Relaxed structures: Pm-3m PdCu3(100) on R-3m CuAlO2(01-12)

5 cells of PdCu3(100) on 4 of CuAlO2(01-12), with [02-1] along [4-1-3-1]; the film is strained by +1.5% and −2.2% in the plane and +0.7% along its normal. The learned potential PET-MAD placed the film on the substrate, for up to three pairs of terminations. DFT then relaxed up to 6 Å on each side of the interface, with the rest of the substrate held and the rest of the film rigid, and the same atoms of each slab alone.

The interface (32 Al, 92 Cu, 64 O and 20 Pd atoms), relaxed in r2SCAN+rVV10:
208
Lattice="5.6686 5.8806 0 -5.6686 5.8806 0 0 0 46.08" pbc="T T F"
O -1.418 2.818 6.918
O 1.416 2.818 6.918
O -1.418 8.699 6.918
O 1.416 8.699 6.918
Cu -4.251 6.912 7.407
Cu -1.417 6.912 7.407
Cu 1.417 6.912 7.407
Cu 4.252 6.912 7.407
Al -2.835 3.791 7.483
Al -0.001 3.791 7.483
Al 2.834 3.791 7.483
Al -0.001 9.671 7.483
O -4.252 5.087 7.828
O -1.418 5.087 7.828
O 1.416 5.087 7.828
O 4.251 5.087 7.828
O -2.835 3.541 9.316
O -0.001 3.541 9.316
O 2.833 3.541 9.316
O -0.001 9.421 9.316
Cu 0.001 1.752 9.788
Al -4.253 4.711 9.758
Al -1.418 4.711 9.758
Al 1.416 4.711 9.758
Al 4.25 4.711 9.758
Cu -2.833 7.633 9.788
Cu 0.001 7.633 9.788
Cu 2.835 7.633 9.788
O -2.835 5.853 10.266
O 0 5.853 10.266
O 2.834 5.853 10.266
O 0 11.734 10.266
O -1.417 4.255 11.614
O 1.417 4.255 11.614
O -1.417 10.135 11.614
O 1.417 10.135 11.614
Cu -1.417 2.466 12.123
Cu 1.417 2.466 12.123
Al -2.834 5.406 12.123
Al 0 5.406 12.123
Al 2.834 5.406 12.123
Cu -1.417 8.346 12.123
Cu 1.417 8.346 12.123
Al 0 11.286 12.123
O -4.252 6.558 12.642
O -1.417 6.558 12.642
O 1.417 6.558 12.642
O 4.252 6.558 12.642
O -2.834 4.937 13.963
O 0 4.937 13.963
O 2.834 4.937 13.963
O 0 10.818 13.963
Cu -2.834 3.149 14.481
Cu 0 3.148 14.481
Cu 2.834 3.148 14.481
Al -4.252 6.089 14.481
Al -1.417 6.089 14.481
Al 1.417 6.089 14.481
Al 4.252 6.089 14.481
Cu 0 9.029 14.481
O 0 1.36 14.999
O -2.834 7.241 14.999
O 0 7.241 14.999
O 2.834 7.241 14.999
O -4.252 5.62 16.321
O -1.417 5.62 16.321
O 1.417 5.62 16.321
O 4.252 5.62 16.321
Al 0 0.891 16.839
Cu -1.417 3.832 16.839
Cu 1.417 3.832 16.839
Al -2.834 6.772 16.839
Al 0 6.772 16.839
Al 2.834 6.772 16.839
Cu -1.417 9.712 16.839
Cu 1.417 9.712 16.839
O -1.417 2.043 17.357
O 1.417 2.043 17.357
O -1.417 7.924 17.357
O 1.417 7.924 17.357
O 0 0.422 18.678
O -2.834 6.303 18.678
O 0 6.303 18.678
O 2.834 6.303 18.678
Al -1.417 1.574 19.196
Al 1.417 1.574 19.196
Cu -2.834 4.515 19.196
Cu 0 4.515 19.196
Cu 2.834 4.515 19.196
Al -1.417 7.455 19.196
Al 1.417 7.455 19.196
Cu 0 10.395 19.196
O -0.001 2.725 19.711
O -2.834 8.606 19.713
O -0.001 8.605 19.709
O 2.835 8.606 19.713
O -4.252 7 21.056
O -1.418 6.999 21.055
O 1.416 6.999 21.052
O 4.254 7 21.055
Cu -4.266 5.212 21.488
Cu -1.4 5.211 21.498
Cu 1.399 5.209 21.487
Cu 4.269 5.21 21.489
Al -0.001 2.267 21.561
Al -2.833 8.144 21.562
Al -0.002 8.146 21.555
Al 2.836 8.14 21.56
O -1.413 3.445 22.029
O 1.411 3.442 22.017
O -1.411 9.326 22.022
O 1.411 9.326 22.01
O -2.832 7.78 23.444
O 0.003 7.758 23.442
O 2.829 7.775 23.428
O 0.004 1.875 23.454
Al 1.435 3.123 23.843
Al 1.428 8.988 23.825
Al -1.439 3.114 23.859
Al -1.439 9.013 23.853
Cu 0.047 0.115 24.134
Cu 0.023 5.998 24.13
O 2.82 4.207 24.35
O -0.004 4.131 24.418
O -2.858 4.178 24.389
O 0.008 10.006 24.425
Cu -2.776 6.185 24.583
Cu 2.935 6.253 24.704
Cu 0.081 3.339 26.376
Cu -3.273 4.54 26.371
Cu 2.461 4.508 26.369
Cu -1.038 5.779 26.438
Cu 4.661 5.823 26.441
Cu -4.438 6.905 26.386
Cu 1.208 6.905 26.375
Cu -2.193 7.976 26.418
Cu 0.025 9.236 26.389
Cu 3.486 8.022 26.45
Cu -0.46 1.613 28.227
Pd 1.792 2.793 28.195
Pd -1.599 3.952 28.212
Cu 0.667 5.12 28.179
Cu -2.739 6.293 28.233
Pd 2.909 6.28 28.21
Pd -0.455 7.5 28.21
Cu 1.791 8.672 28.194
Cu -1.598 9.836 28.219
Pd 0.681 11.004 28.197
Cu 0.098 3.364 30.048
Cu -3.3 4.538 30.049
Cu 2.362 4.538 30.049
Cu -1.024 5.725 30.036
Cu 4.635 5.725 30.032
Cu -4.433 6.897 30.044
Cu 1.233 6.896 30.046
Cu -2.172 8.07 30.041
Cu 3.49 8.063 30.037
Cu 0.097 9.25 30.049
Cu -0.469 1.602 31.873
Pd 1.799 2.778 31.873
Pd -1.602 3.954 31.873
Cu 0.665 5.13 31.873
Cu -2.736 6.306 31.873
Pd 2.933 6.306 31.873
Pd -0.469 7.483 31.873
Cu 1.799 8.659 31.873
Cu -1.602 9.835 31.873
Pd 0.665 11.011 31.873
Cu 0.098 3.366 33.718
Cu -3.303 4.542 33.718
Cu 2.366 4.542 33.718
Cu -1.035 5.718 33.718
Cu 4.633 5.718 33.718
Cu -4.437 6.894 33.718
Cu 1.232 6.894 33.718
Cu -2.169 8.071 33.718
Cu 3.499 8.071 33.718
Cu 0.098 9.247 33.718
Cu -0.47 1.602 35.529
Pd 1.799 2.777 35.535
Pd -1.602 3.954 35.535
Cu 0.664 5.13 35.529
Cu -2.737 6.306 35.529
Pd 2.933 6.306 35.535
Pd -0.468 7.482 35.535
Cu 1.798 8.659 35.529
Cu -1.604 9.835 35.529
Pd 0.666 11.01 35.535
Cu 0.097 3.37 37.371
Cu -3.304 4.546 37.371
Cu 2.363 4.544 37.363
Cu -1.038 5.72 37.363
Cu 4.632 5.722 37.371
Cu -4.44 6.896 37.363
Cu 1.231 6.898 37.371
Cu -2.171 8.074 37.371
Cu 3.497 8.072 37.363
Cu 0.095 9.248 37.363
Cu -0.472 1.604 39.058
Cu 0.662 5.132 39.058
Cu -2.739 6.308 39.058
Cu 1.796 8.661 39.058
Cu -1.605 9.837 39.058
Pd 1.796 2.78 39.219
Pd -1.605 3.956 39.219
Pd 2.93 6.308 39.219
Pd -0.472 7.484 39.219
Pd 0.662 11.013 39.219

The strained slab of Pm-3m PdCu3(100) alone (60 Cu and 20 Pd atoms), relaxed in r2SCAN+rVV10:
80
Lattice="5.6686 5.8806 0 -5.6686 5.8806 0 0 0 25.92" pbc="T T F"
Cu 0.096 3.373 6.566
Cu -3.305 4.549 6.566
Cu 2.364 4.549 6.586
Cu -1.038 5.725 6.586
Cu 4.631 5.725 6.566
Cu -4.439 6.902 6.586
Cu 1.23 6.901 6.566
Cu -2.171 8.077 6.566
Cu 3.497 8.078 6.586
Cu 0.096 9.254 6.586
Cu -0.469 1.609 8.363
Pd 1.799 2.785 8.354
Pd -1.602 3.961 8.354
Cu 0.665 5.137 8.363
Cu -2.737 6.313 8.363
Pd 2.933 6.313 8.354
Pd -0.469 7.489 8.354
Cu 1.798 8.665 8.363
Cu -1.603 9.842 8.363
Pd 0.665 11.018 8.354
Cu 0.098 3.373 10.192
Cu -3.303 4.549 10.192
Cu 2.365 4.549 10.194
Cu -1.036 5.726 10.194
Cu 4.633 5.725 10.192
Cu -4.437 6.902 10.194
Cu 1.232 6.901 10.192
Cu -2.169 8.077 10.192
Cu 3.499 8.078 10.194
Cu 0.097 9.254 10.194
Cu -0.467 1.609 12.008
Pd 1.801 2.785 12.008
Pd -1.6 3.961 12.008
Cu 0.667 5.138 12.008
Cu -2.734 6.314 12.008
Pd 2.934 6.314 12.008
Pd -0.467 7.49 12.008
Cu 1.801 8.666 12.008
Cu -1.6 9.842 12.008
Pd 0.667 11.018 12.008
Cu 0.1 3.373 13.853
Cu -3.301 4.549 13.853
Cu 2.368 4.549 13.853
Cu -1.034 5.726 13.853
Cu 4.635 5.725 13.853
Cu -4.435 6.902 13.853
Cu 1.234 6.902 13.853
Cu -2.167 8.078 13.853
Cu 3.501 8.078 13.853
Cu 0.1 9.254 13.853
Cu -0.468 1.609 15.664
Pd 1.801 2.785 15.669
Pd -1.6 3.961 15.669
Cu 0.666 5.137 15.664
Cu -2.735 6.314 15.664
Pd 2.935 6.313 15.669
Pd -0.466 7.489 15.669
Cu 1.799 8.666 15.664
Cu -1.602 9.842 15.664
Pd 0.668 11.018 15.669
Cu 0.099 3.377 17.506
Cu -3.303 4.553 17.506
Cu 2.365 4.551 17.497
Cu -1.037 5.727 17.497
Cu 4.634 5.729 17.506
Cu -4.438 6.903 17.497
Cu 1.232 6.905 17.506
Cu -2.169 8.081 17.506
Cu 3.498 8.079 17.497
Cu 0.097 9.255 17.497
Cu -0.47 1.611 19.192
Cu 0.664 5.139 19.192
Cu -2.737 6.315 19.192
Cu 1.798 8.668 19.192
Cu -1.603 9.844 19.192
Pd 1.798 2.787 19.354
Pd -1.603 3.963 19.354
Pd 2.931 6.315 19.354
Pd -0.47 7.492 19.354
Pd 0.664 11.02 19.354

The interface (32 Al, 92 Cu, 64 O and 20 Pd atoms), relaxed in r2SCAN+rVV10:
208
Lattice="5.6686 5.8806 0 -5.6686 5.8806 0 0 0 46.08" pbc="T T F"
O -1.418 2.818 6.941
O 1.416 2.818 6.941
O -1.418 8.699 6.941
O 1.416 8.699 6.941
Cu -4.251 6.912 7.429
Cu -1.417 6.912 7.429
Cu 1.417 6.912 7.429
Cu 4.252 6.912 7.429
Al -2.835 3.791 7.505
Al -0.001 3.791 7.505
Al 2.834 3.791 7.505
Al -0.001 9.671 7.505
O -4.252 5.087 7.85
O -1.418 5.087 7.85
O 1.416 5.087 7.85
O 4.251 5.087 7.85
O -2.835 3.541 9.339
O -0.001 3.541 9.339
O 2.833 3.541 9.339
O -0.001 9.421 9.339
Cu 0.001 1.752 9.81
Al -4.253 4.711 9.78
Al -1.418 4.711 9.78
Al 1.416 4.711 9.78
Al 4.25 4.711 9.78
Cu -2.833 7.633 9.81
Cu 0.001 7.633 9.81
Cu 2.835 7.633 9.81
O -2.835 5.853 10.288
O 0 5.853 10.288
O 2.834 5.853 10.288
O 0 11.734 10.288
O -1.417 4.255 11.636
O 1.417 4.255 11.636
O -1.417 10.135 11.636
O 1.417 10.135 11.636
Cu -1.417 2.466 12.146
Cu 1.417 2.466 12.146
Al -2.834 5.406 12.146
Al 0 5.406 12.146
Al 2.834 5.406 12.146
Cu -1.417 8.346 12.146
Cu 1.417 8.346 12.146
Al 0 11.286 12.146
O -4.252 6.558 12.664
O -1.417 6.558 12.664
O 1.417 6.558 12.664
O 4.252 6.558 12.664
O -2.834 4.937 13.985
O 0 4.937 13.985
O 2.834 4.937 13.985
O 0 10.818 13.985
Cu -2.834 3.149 14.504
Cu 0 3.148 14.504
Cu 2.834 3.148 14.504
Al -4.252 6.089 14.504
Al -1.417 6.089 14.504
Al 1.417 6.089 14.504
Al 4.252 6.089 14.504
Cu 0 9.029 14.504
O 0 1.36 15.022
O -2.834 7.241 15.022
O 0 7.241 15.022
O 2.834 7.241 15.022
O -4.252 5.62 16.343
O -1.417 5.62 16.343
O 1.417 5.62 16.343
O 4.252 5.62 16.343
Al 0 0.891 16.861
Cu -1.417 3.832 16.861
Cu 1.417 3.832 16.861
Al -2.834 6.772 16.861
Al 0 6.772 16.861
Al 2.834 6.772 16.861
Cu -1.417 9.712 16.861
Cu 1.417 9.712 16.861
O -1.417 2.043 17.379
O 1.417 2.043 17.379
O -1.417 7.924 17.379
O 1.417 7.924 17.379
O 0 0.422 18.701
O -2.834 6.303 18.701
O 0 6.303 18.701
O 2.834 6.303 18.701
Al -1.417 1.574 19.219
Al 1.417 1.574 19.219
Cu -2.834 4.515 19.219
Cu 0 4.515 19.219
Cu 2.834 4.515 19.219
Al -1.417 7.455 19.219
Al 1.417 7.455 19.219
Cu 0 10.395 19.219
O -0.001 2.726 19.727
O -2.834 8.605 19.726
O 0.002 8.608 19.734
O 2.831 8.608 19.732
O -4.253 6.998 21.073
O -1.416 7 21.074
O 1.417 7.004 21.079
O 4.25 7.002 21.076
Cu -1.433 5.214 21.529
Cu 1.427 5.213 21.516
Cu 4.249 5.218 21.534
Al -0.002 2.271 21.57
Cu -4.247 5.219 21.556
Al -2.834 8.151 21.57
Al 0.002 8.151 21.583
Al 2.829 8.157 21.58
O -1.425 3.438 22.035
O 1.418 3.435 22.02
O -1.415 9.322 22.035
O 1.415 9.327 22.072
O 0.007 1.889 23.471
O -2.837 7.755 23.455
O -0.013 7.781 23.464
O 2.836 7.765 23.462
Al -1.406 3.11 23.869
Al 1.408 3.129 23.857
Al -1.424 8.981 23.867
Al 1.403 8.975 23.919
Cu -2.785 5.974 24.052
Cu 2.843 6.008 24.079
Cu 0.004 0.155 24.204
O -0.003 4.206 24.273
O 2.829 4.176 24.314
O -2.829 4.136 24.435
O -0.033 10.052 24.438
Cu 0.034 6.137 24.47
Pd 4.086 6.94 26.313
Pd 2.925 3.309 26.426
Pd -3.894 5.851 26.4
Pd 0.691 8.01 26.381
Cu -2.752 3.422 26.471
Pd -0.417 4.543 26.473
Cu 1.837 5.743 26.529
Cu -1.574 6.873 26.452
Cu -0.439 10.417 26.455
Cu 0.648 2.209 26.593
Cu 0.08 0.423 28.243
Cu 3.539 5.136 28.232
Cu -2.164 5.153 28.24
Cu 2.394 7.512 28.216
Cu -1.019 8.664 28.235
Cu 1.24 9.853 28.23
Cu -1.071 2.794 28.266
Cu 1.255 3.97 28.298
Cu 0.101 6.309 28.28
Cu -3.266 7.497 28.27
Cu 0.672 2.199 30.084
Cu -2.737 3.382 30.09
Pd 2.954 3.377 30.093
Pd -0.468 4.551 30.093
Pd -3.864 5.735 30.081
Cu 1.814 5.734 30.081
Cu -1.59 6.908 30.1
Pd 4.07 6.907 30.092
Pd 0.68 8.083 30.082
Cu -0.454 10.433 30.084
Cu 0.108 0.438 31.916
Cu -1.026 2.79 31.916
Cu 1.241 3.967 31.916
Cu -2.16 5.143 31.916
Cu 3.509 5.143 31.916
Cu 0.108 6.319 31.916
Cu -3.294 7.495 31.916
Cu 2.375 7.495 31.916
Cu -1.026 8.671 31.916
Cu 1.241 9.847 31.916
Cu 0.675 2.202 33.761
Cu -2.727 3.378 33.761
Pd 2.942 3.378 33.761
Pd -0.459 4.554 33.761
Pd -3.86 5.731 33.761
Cu 1.808 5.731 33.761
Cu -1.593 6.907 33.761
Pd 4.076 6.907 33.761
Pd 0.675 8.083 33.761
Cu -0.459 10.435 33.761
Cu 0.105 0.435 35.578
Cu -1.028 2.79 35.575
Cu 1.238 3.964 35.578
Cu -2.163 5.14 35.578
Cu 3.506 5.142 35.575
Cu 0.105 6.318 35.575
Cu -3.296 7.494 35.575
Cu 2.372 7.492 35.578
Cu -1.029 8.668 35.578
Cu 1.239 9.846 35.575
Cu 0.672 2.202 37.406
Cu -2.729 3.378 37.406
Pd 2.939 3.378 37.416
Pd -0.462 4.554 37.416
Pd -3.863 5.73 37.416
Cu 1.806 5.73 37.406
Cu -1.595 6.906 37.406
Pd 4.073 6.906 37.416
Pd 0.672 8.082 37.416
Cu -0.462 10.435 37.406
Cu 0.104 0.438 39.203
Cu -1.03 2.79 39.183
Cu 1.238 3.966 39.203
Cu -2.164 5.142 39.203
Cu 3.505 5.142 39.183
Cu 0.104 6.319 39.183
Cu -3.297 7.495 39.183
Cu 2.371 7.495 39.203
Cu -1.03 8.671 39.203
Cu 1.238 9.847 39.183

The strained slab of Pm-3m PdCu3(100) alone (60 Cu and 20 Pd atoms), relaxed in r2SCAN+rVV10:
80
Lattice="5.6686 5.8806 0 -5.6686 5.8806 0 0 0 25.92" pbc="T T F"
Pd 2.935 3.386 6.568
Pd -0.466 4.562 6.567
Pd -3.868 5.74 6.567
Pd 4.069 6.915 6.568
Pd 0.668 8.091 6.567
Cu 0.667 2.211 6.702
Cu -2.734 3.387 6.7
Cu 1.802 5.738 6.701
Cu -1.6 6.915 6.7
Cu -0.466 10.443 6.699
Cu 0.101 0.446 8.398
Cu -1.034 2.799 8.406
Cu 1.235 3.975 8.398
Cu -2.167 5.151 8.397
Cu 3.503 5.151 8.406
Cu 0.101 6.327 8.406
Cu -3.299 7.503 8.406
Cu 2.369 7.503 8.398
Cu -1.032 8.679 8.397
Cu 1.235 9.855 8.405
Cu 0.668 2.211 10.24
Cu -2.733 3.387 10.241
Pd 2.936 3.386 10.247
Pd -0.466 4.563 10.247
Pd -3.866 5.739 10.247
Cu 1.802 5.739 10.241
Cu -1.599 6.915 10.241
Pd 4.069 6.915 10.247
Pd 0.668 8.091 10.247
Cu -0.465 10.443 10.241
Cu 0.102 0.446 12.069
Cu -1.032 2.799 12.069
Cu 1.236 3.975 12.069
Cu -2.166 5.151 12.069
Cu 3.503 5.151 12.069
Cu 0.102 6.327 12.069
Cu -3.299 7.503 12.069
Cu 2.369 7.503 12.069
Cu -1.032 8.679 12.069
Cu 1.236 9.855 12.069
Cu 0.669 2.21 13.914
Cu -2.732 3.386 13.914
Pd 2.936 3.386 13.914
Pd -0.465 4.563 13.914
Pd -3.866 5.739 13.914
Cu 1.802 5.739 13.914
Cu -1.599 6.915 13.914
Pd 4.07 6.915 13.914
Pd 0.669 8.091 13.914
Cu -0.465 10.443 13.914
Cu 0.099 0.444 15.73
Cu -1.034 2.798 15.727
Cu 1.233 3.972 15.73
Cu -2.168 5.148 15.73
Cu 3.501 5.15 15.727
Cu 0.099 6.326 15.727
Cu -3.302 7.502 15.727
Cu 2.366 7.5 15.73
Cu -1.035 8.677 15.73
Cu 1.233 9.854 15.727
Cu 0.666 2.21 17.558
Cu -2.735 3.386 17.558
Pd 2.933 3.386 17.568
Pd -0.468 4.562 17.568
Pd -3.869 5.738 17.568
Cu 1.8 5.738 17.558
Cu -1.601 6.914 17.558
Pd 4.067 6.914 17.568
Pd 0.666 8.09 17.568
Cu -0.468 10.443 17.558
Cu -1.036 2.798 19.335
Cu 3.499 5.151 19.335
Cu 0.098 6.327 19.335
Cu -3.303 7.503 19.335
Cu 1.232 9.855 19.335
Cu 0.098 0.446 19.355
Cu 1.232 3.974 19.355
Cu -2.17 5.15 19.355
Cu 2.365 7.503 19.355
Cu -1.036 8.679 19.355
